Relaxed structures from a DFT study of the gas-phase abstraction Ru(EtCp)(dmpd) + OH → Ru(cyclo[C(CH2CH2)CHCHCHCH])(dmpd) + H2O; dmpd: 2,4-dimethylpentadienyl

They can include metastable forms and fragments. Learned potentials proposed many of the starting structures.

The reactants' complex (14 C, 21 H, 1 O and 1 Ru atoms, doublet), relaxed in ωB97X-D3(BJ):
37
pbc="F F F"
Ru 0.185 -0.621 0.835
C -0.139 0.453 -2.525
H -0.756 -0.344 -2.098
H -0.456 0.916 -3.465
C 0.989 0.842 -1.917
C 1.859 1.947 -2.469
H 1.958 2.768 -1.738
H 2.879 1.578 -2.673
H 1.447 2.363 -3.4
C 1.488 0.24 -0.643
H 2.109 0.933 -0.062
C 1.799 -1.148 -0.469
C 2.127 -1.525 0.864
H 2.748 -0.868 1.481
H 2.228 -2.594 1.079
C 1.652 -2.194 -1.54
H 0.976 -1.881 -2.34
H 1.274 -3.132 -1.116
H 2.653 -2.375 -1.969
C -3.159 1.012 -0.076
H -4.192 0.899 -0.439
H -2.952 2.09 0.003
H -2.476 0.592 -0.83
C -2.978 0.312 1.269
H -3.285 -0.745 1.19
H -3.651 0.76 2.021
C -1.572 0.364 1.806
C -0.57 1.334 1.509
H -0.679 2.178 0.83
C 0.613 1.006 2.26
H 1.543 1.571 2.275
C 0.323 -0.16 3.03
H 1.015 -0.675 3.696
C -1.01 -0.559 2.751
H -1.519 -1.431 3.164
O -0.787 -1.904 -0.314
H -1.686 -2.001 0.019
